Relaxed point defects in SeAg2O4 (Fddd)

Each is one defect in a periodic cell, named by the atoms that it adds and removes. Nearby atoms may have rearranged, and its site needn't be the most stable one. Unless it was free, the lattice is the bulk crystal's, which may come from another functional.

One Ag vacancy (Ag15O32Se8, charge -1), relaxed in r2SCAN:
55
Lattice="5.8171 -6.4113 5.5329 -5.8171 -6.4113 5.5329 5.8171 -6.4113 -5.5329" pbc="T T T"
Ag 5.146 -7.976 -3.568
O 3.066 -7.099 -2.464
O 7.122 -8.959 -2.342
Ag 3.623 -4.851 -1.937
Se 2.145 -8.033 -1.441
Ag 3.573 -11.2 -0.821
Ag 9.509 -11.244 -0.826
O 3.094 -8.987 -0.456
O 1.241 -7.073 -0.43
O 4.358 -5.842 0.266
O 1.605 -12.225 0.419
O 7.484 -12.172 0.384
O 5.615 -10.269 0.372
O -0.137 -10.216 0.404
O 2.587 -3.86 0.461
Ag 5.072 -7.999 0.726
Ag -0.712 -8.009 0.864
Se 3.556 -4.883 1.35
Se 0.726 -11.22 1.418
Se 6.546 -11.218 1.375
Ag 4.97 -14.471 2.003
Ag 2.125 -8.058 1.961
O 5.609 -12.176 2.364
O -0.283 -12.137 2.362
O 1.722 -10.302 2.374
O 7.477 -10.255 2.365
O 2.64 -5.827 2.38
O -1.195 -3.795 2.396
O 6.996 -15.392 3.124
O 4.22 -8.932 3.061
O 6.105 -7.048 3.132
O 3.128 -13.427 3.238
O -1.653 -9.016 3.23
O 0.167 -7.07 3.202
Ag 3.643 -11.175 3.599
Ag 0.732 -4.807 3.586
Se 5.131 -7.997 4.092
Se 2.245 -14.45 4.219
Se -0.78 -7.994 4.219
Ag 6.539 -11.22 4.682
O 3.282 -15.443 5.067
O 6.025 -8.956 5.111
O -1.829 -7.003 5.054
O 4.172 -7.045 5.066
O 1.351 -13.608 5.32
O 0.102 -8.833 5.333
O 2.925 -10.19 5.795
O 4.697 -12.17 6.01
Ag 2.209 -8.034 6.256
Ag -3.642 -8.023 6.396
Se 3.717 -11.148 6.888
Ag 2.307 -14.383 7.536
O 2.697 -12.05 7.843
O -1.25 -10.396 7.851
Ag 0.728 -11.218 9.116

One interstitial O atom (Ag16O33Se8, charge -2), loosely relaxed in r2SCAN:
57
Lattice="5.8171 -6.4113 5.5329 -5.8171 -6.4113 5.5329 5.8171 -6.4113 -5.5329" pbc="T T T"
Ag 4.975 -8.037 -3.514
O 7.099 -8.763 -2.785
O 3.102 -7.05 -2.304
Ag 3.759 -4.722 -2.001
Se 2.24 -8.033 -1.273
Ag 9.197 -11.015 -0.787
Ag 3.656 -11.241 -0.655
Ag 0.712 -4.772 -0.564
O 7.275 -9.25 -0.365
O 3.257 -8.976 -0.352
O 1.363 -7.126 -0.183
O 1.477 -12.09 0.218
O 2.855 -3.953 0.233
O 4.513 -6.045 0.274
O 7.354 -12.218 0.558
Ag 5.384 -8.212 0.575
O 5.185 -10.638 1.132
Se 3.771 -4.92 1.246
Se 0.596 -11.181 1.301
Se 6.51 -11.412 1.745
Ag 2.137 -7.91 2.085
Ag 4.901 -14.48 2.217
O 1.55 -10.184 2.221
O -0.253 -12.165 2.342
O 2.821 -5.642 2.402
O 7.482 -10.337 2.575
O -1.38 -3.894 2.571
O 2.852 -13.235 2.866
O 5.985 -12.51 2.88
O -1.548 -8.806 3.018
O 5.908 -7.218 3.093
O 0.219 -6.78 3.232
O 7.099 -15.42 3.32
O 3.896 -8.989 3.404
Ag 3.564 -11.253 3.498
Ag 0.67 -4.524 3.795
Se 2.179 -14.427 4.024
Se -0.667 -7.892 4.096
Se 4.96 -7.996 4.212
O 3.73 -15.121 4.284
Ag 0.756 -11.159 4.661
O 0.322 -8.892 4.982
O 1.608 -13.199 5.079
O 4.111 -6.897 5.135
O -1.669 -7.091 5.157
O 5.884 -8.904 5.263
O 5.364 -16.675 5.932
O 4.608 -12.102 6.046
O 2.629 -10.28 6.099
Ag 4.959 -14.39 6.169
Ag -3.546 -7.991 6.286
Ag 2.18 -8.025 6.422
Se 3.579 -11.26 7.043
Ag 2.182 -14.55 7.24
O -0.891 -10.401 7.517
O 2.684 -12.319 7.962
Ag 0.675 -11.322 9.053

One interstitial Ag atom (Ag17O32Se8, charge +1), relaxed in r2SCAN:
57
Lattice="5.8171 -6.4113 5.5329 -5.8171 -6.4113 5.5329 5.8171 -6.4113 -5.5329" pbc="T T T"
Ag 5.001 -8.042 -3.514
O 2.982 -6.963 -2.525
O 7.008 -8.863 -2.424
Ag 3.707 -4.789 -1.895
Se 2.226 -8.016 -1.483
Ag 3.5 -11.334 -0.985
Ag 9.396 -11.207 -0.881
O 3.369 -8.941 -0.707
Ag 0.815 -4.87 -0.736
O 1.352 -7.154 -0.349
O 1.569 -12.166 0.329
O 7.54 -12.183 0.364
O -0.332 -10.288 0.354
O 5.738 -10.233 0.439
O 4.564 -5.759 0.363
O 2.704 -3.854 0.398
Ag 5.438 -7.861 0.778
Se 0.62 -11.235 1.332
Se 6.678 -11.241 1.414
Ag 3.681 -9.968 1.405
Se 3.644 -4.813 1.38
Ag 5.146 -14.429 1.985
Ag 1.863 -7.867 1.964
O 1.578 -10.223 2.279
O -0.225 -12.165 2.407
O 5.706 -12.154 2.409
O 7.619 -10.287 2.396
O 2.722 -5.762 2.392
O -1.268 -3.928 2.405
O 3.17 -13.465 3.05
O 7.054 -15.413 3.147
O 5.9 -7.169 3.087
O -1.571 -8.932 3.195
O 0.144 -6.881 3.253
O 3.858 -8.924 3.513
Ag 0.768 -4.676 3.599
Ag 3.794 -11.343 3.78
Se 2.189 -14.348 4.069
Se 5.048 -8.018 4.244
Se -0.712 -7.936 4.212
Ag 0.705 -11.085 4.678
O 1.331 -13.291 5.025
O 3.046 -15.341 5.09
O 6.048 -9.023 5.113
O 0.287 -8.865 5.17
O -1.694 -7.06 5.235
O 4.339 -6.959 5.313
O 2.726 -10.349 5.915
O 4.608 -12.253 5.965
Ag 5.019 -14.487 6.279
Ag 2.294 -8.053 6.271
Ag -3.691 -8.017 6.29
Se 3.639 -11.292 6.93
Ag 2.277 -14.487 7.536
O 2.669 -12.257 7.893
O -1.231 -10.272 7.9
Ag 0.657 -11.279 9.023

One interstitial Se atom (Ag16O32Se9, charge +2), loosely relaxed in r2SCAN:
57
Lattice="5.8171 -6.4113 5.5329 -5.8171 -6.4113 5.5329 5.8171 -6.4113 -5.5329" pbc="T T T"
Ag 5.056 -8.011 -3.535
O 6.886 -8.89 -2.258
O 3.167 -7.121 -2.316
Ag 3.568 -4.819 -1.947
Se 2.166 -8.097 -1.438
Ag 3.535 -11.459 -1.042
Ag 9.346 -11.223 -0.827
Ag 0.829 -4.87 -0.766
O 3.053 -9.291 -0.581
O 1.331 -7.224 -0.307
O 5.643 -10.517 0.342
O 4.508 -5.443 0.258
O 7.586 -12.302 0.475
O 1.689 -12.018 0.495
O 2.434 -3.815 0.64
Ag 5.549 -7.467 0.732
Se 3.9 -9.163 1.311
Se 6.622 -11.35 1.435
Se 0.59 -11.125 1.355
Se 3.527 -4.774 1.424
Ag 5.09 -14.508 1.956
Ag 1.887 -7.956 2.112
O -0.31 -12.118 2.332
O -1.215 -3.912 2.335
O 7.497 -10.272 2.352
O 1.338 -10.052 2.446
O 2.742 -5.947 2.351
O 5.736 -12.267 2.502
O 3.138 -13.587 3.03
O 7.035 -15.391 3.064
O -1.597 -8.995 3.193
O 6.143 -7.083 3.188
O 0.196 -6.999 3.242
O 4.327 -9.176 3.27
Ag 3.639 -11.406 3.555
Ag 0.738 -4.75 3.626
Se 2.168 -14.395 4.118
Se -0.722 -8.023 4.211
Se 5.221 -8.005 4.212
Ag 0.803 -11.065 4.608
O 1.43 -13.212 5.048
O 4.16 -7.066 5.055
O 3.01 -15.37 5.163
O 0.241 -8.923 5.224
O 6.098 -8.943 5.24
O -1.687 -7.099 5.198
O 5.506 -16.651 5.809
O 4.665 -12.204 5.847
O 2.807 -10.283 5.821
Ag 4.99 -14.437 6.226
Ag 2.321 -8.092 6.286
Ag -3.692 -7.907 6.371
Se 3.704 -11.257 6.831
Ag 2.325 -14.495 7.521
O 2.722 -12.23 7.771
O -1.405 -10.303 8.057
Ag 0.726 -11.218 9.006

One interstitial Se atom (Ag16O32Se9, charge +1, atomic moments summing to 0.9 μB), loosely relaxed in r2SCAN:
57
Lattice="5.8171 -6.4113 5.5329 -5.8171 -6.4113 5.5329 5.8171 -6.4113 -5.5329" pbc="T T T"
Ag 5.004 -8.062 -3.545
O 6.916 -8.819 -2.298
O 3.167 -7.119 -2.278
Ag 3.59 -4.836 -1.935
Se 2.135 -8.089 -1.437
Ag 3.595 -11.4 -0.955
Ag 9.34 -11.208 -0.815
O 3.005 -9.266 -0.567
O 1.251 -7.199 -0.357
O 0.273 -2.539 -0.252
O 5.832 -10.616 0.199
O 4.506 -5.508 0.302
O 1.656 -12.036 0.488
O 7.784 -12.363 0.617
O 2.515 -3.76 0.567
Ag 5.58 -7.603 0.659
Se 6.693 -11.382 1.394
Se 0.543 -11.172 1.364
Se 3.795 -9.088 1.356
Se 3.55 -4.732 1.418
Ag 5.096 -14.472 1.948
Ag 1.783 -7.9 2.136
O -0.409 -12.198 2.251
O -1.207 -3.932 2.344
O 5.73 -12.263 2.432
O 7.49 -10.285 2.372
O 2.678 -5.807 2.37
O 1.251 -10.149 2.496
O 7.039 -15.398 3.044
O 3.158 -13.511 3.05
O -1.644 -9.006 3.21
O 6.198 -7.117 3.203
O 0.097 -6.966 3.229
O 4.35 -9.166 3.319
Ag 3.645 -11.349 3.519
Ag 0.823 -4.723 3.559
Se 2.188 -14.348 4.11
Se -0.777 -8.007 4.211
Se 5.245 -8.009 4.223
Ag 6.644 -11.256 4.729
Ag 0.734 -11.065 4.65
O 4.203 -7.032 5.039
O 3.039 -15.341 5.13
O 1.444 -13.196 5.075
O 0.212 -8.883 5.218
O -1.752 -7.092 5.191
O 5.494 -16.666 5.809
O 2.791 -10.337 5.842
O 4.676 -12.222 5.867
Ag 4.997 -14.462 6.243
Ag 2.356 -8.159 6.27
Ag -3.695 -7.893 6.391
Se 3.709 -11.291 6.854
Ag 2.3 -14.522 7.512
O 2.745 -12.261 7.808
O -1.347 -10.261 8.023
Ag 0.746 -11.236 9.028

O in place of one Ag atom (Ag15O33Se8, charge +1), loosely relaxed in r2SCAN:
56
Lattice="5.8171 -6.4113 5.5329 -5.8171 -6.4113 5.5329 5.8171 -6.4113 -5.5329" pbc="T T T"
Ag 5.021 -8.176 -3.646
O 3.188 -7.059 -2.39
O 6.801 -8.896 -2.18
Ag 4.629 -5.162 -1.681
Se 2.252 -8.033 -1.406
Ag 9.438 -11.149 -0.767
Ag 3.878 -11.302 -0.653
O 3.199 -9.01 -0.449
O 1.34 -7.093 -0.374
O 1.733 -12.132 0.052
O 7.427 -12 0.38
O 4.33 -5.77 0.449
O 2.423 -3.858 0.515
O 5.594 -10.093 0.609
Ag -0.69 -8.071 0.807
Ag 5.037 -7.922 0.809
Se 0.756 -11.239 1.057
Se 3.474 -4.731 1.447
Se 6.6 -11.076 1.509
Ag 2.155 -7.894 1.844
O -0.196 -12.269 1.934
Ag 5.191 -14.271 1.999
O 1.659 -10.247 2.054
O 5.732 -12.073 2.517
O 7.636 -10.195 2.45
O -1.163 -4.059 2.536
O 2.682 -5.681 2.566
O 2.998 -13.525 2.897
O 5.799 -7.165 3.048
O 0.113 -7.126 3.038
O 7.106 -15.363 3.125
O -1.515 -9.246 3.334
O 3.86 -9.003 3.257
Ag 0.725 -4.881 3.735
Se 2.174 -14.394 4.022
Ag 2.473 -10.553 4.048
Se 4.91 -8.044 4.148
Se -0.581 -8.148 4.163
O 0.982 -11.967 4.489
Ag 6.489 -11.281 4.713
O 3.058 -15.219 5.14
O 0.554 -8.952 5.06
O 5.876 -9.01 5.096
O 1.357 -13.115 5.157
O -1.529 -7.223 5.194
O 4.073 -7.032 5.162
O 5.644 -16.644 5.643
O 4.54 -12.264 5.938
Ag -3.709 -7.984 6.012
O 2.897 -10.153 6.111
Ag 2.149 -7.829 6.445
Se 3.703 -11.324 7.006
Ag 2.372 -14.454 7.789
O -1.339 -10.123 7.825
O 2.626 -12.228 7.9
Ag 0.604 -11.244 8.791

O in place of one Ag atom (Ag15O33Se8, charge -1, atomic moments summing to 1.7 μB), loosely relaxed in r2SCAN:
56
Lattice="5.8171 -6.4113 5.5329 -5.8171 -6.4113 5.5329 5.8171 -6.4113 -5.5329" pbc="T T T"
Ag 5.313 -7.939 -3.625
O 3.132 -7.072 -2.364
O 7.055 -8.985 -2.277
Ag 3.648 -4.804 -1.89
Se 2.174 -8.045 -1.402
Ag 3.609 -11.388 -0.973
Ag 9.395 -11.129 -0.704
O 3.076 -9.108 -0.5
O 1.28 -7.112 -0.358
O -0.118 -10.17 0.268
O 7.445 -12.267 0.377
O 1.684 -12.132 0.422
O 5.552 -10.391 0.371
O 4.135 -5.942 0.439
O 2.459 -3.873 0.64
Ag 5.09 -8.082 0.688
Ag -0.769 -7.947 0.848
Se 0.706 -11.144 1.345
Se 6.511 -11.303 1.375
Se 3.415 -4.917 1.512
Ag 2.025 -7.983 1.982
Ag 4.859 -14.502 2.095
O -0.342 -12.076 2.226
O 7.458 -10.306 2.311
O -1.192 -3.732 2.294
O 5.606 -12.256 2.396
O 1.599 -10.198 2.38
O 2.534 -5.815 2.609
O -0.242 -6.895 2.928
O 4.235 -8.8 2.997
O 6.197 -6.992 3.047
O 6.999 -15.297 3.084
O 2.991 -13.387 3.18
O -1.772 -8.989 3.314
Ag 3.624 -11.107 3.425
Ag 0.57 -4.81 3.593
Se 5.211 -7.921 4.02
Se -0.616 -8.037 4.146
Se 2.129 -14.37 4.218
Ag 6.634 -11.22 4.644
O 6.115 -8.918 4.994
O 4.345 -6.926 5.03
O 3.168 -15.281 5.155
O 1.178 -13.48 5.218
O -1.562 -7.106 5.24
O 0.538 -10.925 5.442
O 3.137 -9.939 5.6
O 4.699 -12.055 5.797
O 0.533 -9.843 6.035
Ag -3.578 -7.975 6.271
Ag 2.502 -7.915 6.392
Se 3.763 -11.021 6.7
O 2.618 -11.881 7.537
Ag 2.395 -14.318 7.607
O -1.339 -10.422 7.958
Ag 0.794 -11.16 9.058

O in place of one Se atom (Ag16O33Se7, charge -2, atomic moments summing to 1.9 μB), loosely relaxed in r2SCAN:
56
Lattice="5.8171 -6.4113 5.5329 -5.8171 -6.4113 5.5329 5.8171 -6.4113 -5.5329" pbc="T T T"
Ag 5.29 -7.791 -3.484
Ag 3.758 -4.856 -2.702
O 7.053 -9.061 -2.123
Se 2.211 -8.085 -1.551
Ag 1.01 -4.782 -0.766
O 3.349 -8.915 -0.68
O 1.467 -7.007 -0.523
O 1.713 -12.361 -0.181
Ag 9.895 -11.426 -0.13
Ag 3.501 -11.264 -0.031
O 7.434 -12.108 0.31
O 4.394 -5.562 0.368
O 5.517 -10.245 0.479
O -0.102 -9.91 0.602
Ag 5.011 -7.825 0.58
O 2.645 -3.559 0.714
Ag -0.686 -7.818 0.918
Se 6.546 -11.204 1.382
O 0.734 -10.677 1.4
Se 3.554 -4.703 1.509
Ag 2.156 -7.826 1.839
Ag 5.215 -14.507 2.137
O -1.198 -3.569 2.051
O 1.567 -9.907 2.192
O 7.565 -10.239 2.29
O 2.529 -5.692 2.38
O 5.67 -12.123 2.45
O 8.709 -13.694 2.695
O 5.807 -7.217 2.865
O -0.274 -12.375 2.959
Ag 3.237 -11.412 2.959
O 4.033 -9.186 3.034
O 3.215 -13.666 3.302
O -0.026 -7.011 3.275
O 6.916 -15.557 3.356
O -1.909 -8.918 3.46
Ag 0.446 -4.798 3.536
Se 4.978 -8.183 3.95
Se 2.299 -14.602 4.335
Se -0.762 -8.085 4.315
Ag 0.813 -11.417 4.542
O 0.352 -9.142 4.941
O 6.026 -9.041 4.905
O 4.025 -7.247 4.946
O 3.274 -15.587 5.238
O 1.482 -13.632 5.426
O -1.433 -7.271 5.6
O 2.68 -10.373 5.697
O 4.725 -12.101 5.896
Ag 2.052 -8.086 6.156
Ag -3.843 -7.776 6.27
Se 3.706 -11.113 6.778
Ag 2.274 -14.244 7.7
O 2.855 -11.974 7.907
O -1.23 -10.386 8.121
Ag 0.638 -11.417 9.285

O in place of one Se atom (Ag16O33Se7, charge -1, atomic moments summing to 0.9 μB), loosely relaxed in r2SCAN:
56
Lattice="5.8171 -6.4113 5.5329 -5.8171 -6.4113 5.5329 5.8171 -6.4113 -5.5329" pbc="T T T"
Ag 5.314 -7.814 -3.611
O 2.907 -7.213 -2.729
Ag 3.688 -4.828 -2.659
O 7.057 -9.066 -2.152
Se 2.203 -8.075 -1.493
Ag 0.942 -4.802 -0.775
O 3.329 -8.918 -0.609
Ag 9.744 -11.335 -0.366
O 1.414 -7.043 -0.445
O 1.688 -12.408 -0.228
Ag 3.417 -11.231 -0.076
O 7.43 -12.11 0.331
O 4.428 -5.635 0.327
O 5.469 -10.284 0.464
Ag 5.055 -7.901 0.649
O -0.107 -10.003 0.651
O 2.655 -3.645 0.659
Ag -0.691 -7.855 0.92
Se 6.515 -11.206 1.383
O 0.707 -10.747 1.454
Se 3.598 -4.757 1.464
Ag 2.147 -7.887 1.879
Ag 5.214 -14.501 2.112
O -1.168 -3.607 2.085
O 1.518 -9.997 2.249
O 7.51 -10.202 2.279
O 2.616 -5.739 2.39
O 5.663 -12.134 2.468
O -0.269 -12.338 2.887
O 5.784 -7.144 2.9
O 4.028 -9.125 3.101
O 3.164 -13.634 3.185
Ag 3.343 -11.354 3.172
O 0.043 -7.047 3.233
O 6.947 -15.549 3.344
O -1.895 -8.899 3.436
Ag 0.498 -4.821 3.525
Se 4.992 -8.121 4.001
Se 2.294 -14.565 4.268
Se -0.742 -8.071 4.295
Ag 0.772 -11.408 4.63
O 6.065 -8.989 4.929
O 0.323 -9.127 5.005
O 4.077 -7.202 5.056
O 3.316 -15.508 5.177
O 1.478 -13.597 5.363
O -1.429 -7.191 5.538
O 2.692 -10.333 5.733
O 4.681 -12.118 5.884
Ag -3.724 -7.85 6.112
Ag 2.069 -8.068 6.219
Se 3.704 -11.116 6.799
Ag 2.241 -14.239 7.681
O 2.842 -11.985 7.917
O -1.175 -10.395 8.04
Ag 0.663 -11.383 9.292

Ag in place of one O atom (Ag17O31Se8, charge +1), loosely relaxed in r2SCAN:
56
Lattice="5.8171 -6.4113 5.5329 -5.8171 -6.4113 5.5329 5.8171 -6.4113 -5.5329" pbc="T T T"
Ag 5.167 -8.065 -3.628
O 7.197 -8.88 -2.486
O 3.287 -7.1 -2.457
Ag 3.621 -4.819 -2.314
Se 2.256 -7.985 -1.499
Ag 3.641 -11.239 -0.771
Ag 1.143 -4.516 -0.796
O 1.197 -6.927 -0.732
Ag 9.233 -11.072 -0.556
O 3.031 -8.857 -0.333
O 1.666 -12.114 0.216
O 5.607 -10.378 0.289
O 7.452 -12.247 0.454
O 4.454 -5.914 0.532
O 2.904 -3.727 0.487
Ag 5.161 -8.167 0.787
Ag -0.59 -7.989 0.814
Se 0.723 -11.161 1.209
Se 6.337 -11.411 1.432
Se 3.613 -4.851 1.493
Ag 2.178 -7.909 1.922
O 1.66 -10.126 2.114
O -0.129 -12.135 2.255
O 7.298 -10.365 2.384
O 2.48 -5.708 2.361
O -1.211 -3.92 2.583
O 7.18 -15.401 3.039
O 3.011 -13.184 3.105
O 4.219 -8.927 3.113
O 0.065 -7.057 3.103
O 6.14 -7.076 3.141
O -1.828 -8.961 3.252
Ag 5.138 -12.721 3.589
Ag 0.808 -4.754 3.725
Ag 3.012 -10.809 3.83
Se 2.17 -14.273 4.086
Se -0.727 -8.079 4.134
Se 5.123 -7.947 4.118
Ag 0.348 -11.333 4.717
O 0.357 -9.108 4.893
O 4.169 -6.94 5.029
O 3.205 -15.106 5.083
O 1.119 -13.428 5.058
O 5.968 -8.893 5.213
O -1.447 -7.216 5.382
O 5.539 -16.65 5.785
O 4.832 -12.081 5.984
O 2.857 -10.251 6.045
Ag 2.314 -8.003 6.154
Ag -3.632 -7.917 6.304
Se 3.793 -11.259 6.997
Ag -0.435 -8.38 7.224
Ag 2.092 -14.583 7.422
O 2.834 -12.332 7.824
O -1.231 -10.442 8.101
Ag 0.927 -11.254 8.934
